Relaxed structures: P6/mmm NbAu2(10-10) on Pnma SnSe(100)

3 cells of NbAu2(10-10) on 2 of SnSe(100), with [1-210] along [001]; the film is strained by +0.3% and −0.9% in the plane and +0.6% along its normal. The learned potential PET-MAD placed the film on the substrate, for up to three pairs of terminations. DFT then relaxed up to 6 Å on each side of the interface, with the rest of the substrate held and the rest of the film rigid, and the same atoms of each slab alone.

The strained slab of P6/mmm NbAu2(10-10) alone (18 Au and 9 Nb atoms), relaxed in r2SCAN+rVV10:
27
Lattice="0 4.6081 0 -8.2244 0 0 0 0 24" pbc="T T F"
Nb -7.191 2.632 6.72
Nb -4.449 2.632 6.721
Nb -1.707 2.632 6.72
Au -5.82 0.328 7.605
Au -3.078 0.328 7.605
Au -0.337 0.328 7.606
Au -5.82 2.632 9.197
Au -3.078 2.632 9.197
Au -0.337 2.632 9.197
Nb -7.191 0.328 10.476
Nb -4.449 0.328 10.476
Nb -1.708 0.328 10.476
Au -5.819 2.631 11.869
Au -3.078 2.631 11.869
Au -0.336 2.631 11.869
Au -5.821 0.328 13.177
Au -3.08 0.328 13.177
Au -0.338 0.328 13.177
Nb -7.187 2.636 14.562
Nb -4.445 2.636 14.562
Nb -1.704 2.636 14.562
Au -5.816 0.328 15.852
Au -3.075 0.328 15.852
Au -0.333 0.328 15.852
Au -5.81 2.633 17.234
Au -3.068 2.633 17.234
Au -0.327 2.633 17.234

The interface (18 Au, 9 Nb, 16 Se and 16 Sn atoms), relaxed in r2SCAN+rVV10:
59
Lattice="0 4.6081 0 -8.2244 0 0 0 0 46.08" pbc="T T F"
Sn -5.156 4.126 6.531
Sn -1.044 4.126 6.531
Se -7.212 2.27 6.836
Se -3.1 2.27 6.836
Se -5.158 4.575 9.233
Se -1.046 4.575 9.233
Sn -7.215 1.81 9.535
Sn -3.103 1.81 9.535
Sn -5.14 2.869 12.295
Sn -1.028 2.869 12.295
Se -7.196 0.089 12.63
Se -3.084 0.089 12.63
Se -5.14 2.393 15.019
Se -1.028 2.393 15.019
Sn -7.196 0.565 15.355
Sn -3.084 0.565 15.355
Sn -5.14 4.043 18.038
Sn -1.028 4.043 18.038
Se -7.196 2.216 18.373
Se -3.084 2.216 18.373
Se -5.14 4.519 20.762
Se -1.028 4.519 20.762
Sn -7.196 1.739 21.098
Sn -3.084 1.739 21.098
Sn -5.124 2.925 23.595
Sn -1.036 2.928 23.59
Se -3.08 4.603 24.277
Se -7.191 4.542 24.371
Se -5.138 2.249 26.281
Se -1.02 2.257 26.272
Sn -7.195 0.783 27.205
Sn -3.073 0.837 27.263
Au -5.862 3.311 28.757
Au -0.387 3.329 28.752
Au -3.125 3.219 28.865
Nb -7.234 0.949 30.074
Nb -4.48 0.97 30.236
Nb -1.779 0.97 30.221
Au -5.867 3.235 31.483
Au -0.385 3.232 31.478
Au -3.126 3.258 31.546
Au -0.383 0.926 32.849
Au -5.868 0.928 32.851
Au -3.125 0.948 32.871
Nb -7.238 3.238 34.202
Nb -4.496 3.238 34.202
Nb -1.755 3.238 34.202
Au -5.866 0.933 35.535
Au -3.125 0.933 35.535
Au -0.383 0.933 35.535
Au -5.863 3.237 36.875
Au -3.121 3.237 36.875
Au -0.38 3.237 36.875
Nb -7.236 0.934 38.206
Nb -4.495 0.934 38.206
Nb -1.753 0.934 38.206
Au -5.862 3.234 39.594
Au -3.121 3.234 39.594
Au -0.379 3.234 39.594

The strained slab of P6/mmm NbAu2(10-10) alone (18 Au and 9 Nb atoms), relaxed in r2SCAN+rVV10:
27
Lattice="0 4.6081 0 -8.2244 0 0 0 0 24" pbc="T T F"
Au -5.868 3.213 6.565
Au -3.126 3.213 6.565
Au -0.385 3.213 6.565
Nb -7.239 0.91 7.934
Nb -4.498 0.91 7.934
Nb -1.756 0.91 7.934
Au -5.869 3.214 9.292
Au -3.127 3.214 9.292
Au -0.386 3.214 9.292
Au -5.868 0.91 10.651
Au -3.127 0.91 10.651
Au -0.385 0.91 10.651
Nb -7.24 3.214 12.003
Nb -4.499 3.214 12.003
Nb -1.757 3.214 12.003
Au -5.869 0.909 13.336
Au -3.127 0.909 13.336
Au -0.386 0.909 13.336
Au -5.865 3.213 14.676
Au -3.124 3.213 14.676
Au -0.382 3.213 14.676
Nb -7.239 0.91 16.006
Nb -4.497 0.91 16.006
Nb -1.756 0.91 16.006
Au -5.865 3.21 17.395
Au -3.123 3.21 17.395
Au -0.382 3.21 17.395

The interface (18 Au, 9 Nb, 16 Se and 16 Sn atoms), relaxed in r2SCAN+rVV10:
59
Lattice="0 4.6081 0 -8.2244 0 0 0 0 46.08" pbc="T T F"
Sn -5.156 4.126 6.592
Sn -1.044 4.126 6.592
Se -7.212 2.27 6.897
Se -3.1 2.27 6.897
Se -5.158 4.575 9.294
Se -1.046 4.575 9.294
Sn -7.215 1.81 9.596
Sn -3.103 1.81 9.596
Sn -5.14 2.869 12.356
Sn -1.028 2.869 12.356
Se -7.196 0.089 12.691
Se -3.084 0.089 12.691
Se -5.14 2.393 15.08
Se -1.028 2.393 15.08
Sn -7.196 0.565 15.416
Sn -3.084 0.565 15.416
Sn -5.14 4.043 18.099
Sn -1.028 4.043 18.099
Se -7.196 2.216 18.434
Se -3.084 2.216 18.434
Se -5.14 4.519 20.823
Se -1.028 4.519 20.823
Sn -7.196 1.739 21.159
Sn -3.084 1.739 21.159
Sn -5.13 2.956 23.749
Sn -1.062 2.952 23.757
Se -7.209 0.142 24.136
Se -3.097 0.121 24.213
Se -5.162 2.402 26.525
Se -1.049 2.406 26.527
Sn -7.22 0.639 26.897
Sn -3.107 0.584 27.081
Au -4.548 3.388 28.953
Au -1.774 3.39 28.957
Au -7.274 3.582 29.046
Au -4.557 1.096 30.373
Au -1.816 1.101 30.373
Au -7.299 1.269 30.403
Nb -3.18 3.391 31.568
Nb -5.923 3.487 31.66
Nb -0.439 3.496 31.664
Au -7.294 1.161 33.077
Au -4.551 1.166 33.063
Au -1.813 1.167 33.063
Au -7.294 3.469 34.402
Au -4.553 3.469 34.402
Au -1.811 3.469 34.402
Nb -5.922 1.166 35.734
Nb -3.181 1.166 35.734
Nb -0.439 1.166 35.734
Au -7.292 3.473 37.054
Au -4.55 3.473 37.054
Au -1.809 3.473 37.054
Au -7.296 1.171 38.691
Au -4.555 1.171 38.691
Au -1.813 1.171 38.691
Nb -5.922 3.475 39.497
Nb -3.181 3.475 39.497
Nb -0.439 3.475 39.497

The strained slab of P6/mmm NbAu2(10-10) alone (18 Au and 9 Nb atoms), relaxed in r2SCAN+rVV10:
27
Lattice="0 4.6081 0 -8.2244 0 0 0 0 24" pbc="T T F"
Au -5.939 3.485 6.791
Au -3.197 3.481 6.793
Au -0.456 3.479 6.794
Au -7.312 1.176 7.965
Au -4.57 1.178 7.965
Au -1.829 1.175 7.965
Nb -5.944 3.477 9.429
Nb -3.203 3.478 9.431
Nb -0.461 3.477 9.433
Au -7.314 1.173 10.717
Au -4.573 1.173 10.717
Au -1.831 1.173 10.717
Au -7.317 3.477 12.103
Au -4.575 3.477 12.103
Au -1.834 3.477 12.103
Nb -5.945 1.175 13.436
Nb -3.203 1.175 13.436
Nb -0.462 1.175 13.436
Au -7.314 3.481 14.755
Au -4.572 3.481 14.755
Au -1.831 3.481 14.755
Au -7.318 1.179 16.393
Au -4.577 1.179 16.393
Au -1.835 1.179 16.393
Nb -5.944 3.483 17.198
Nb -3.203 3.483 17.198
Nb -0.461 3.483 17.198
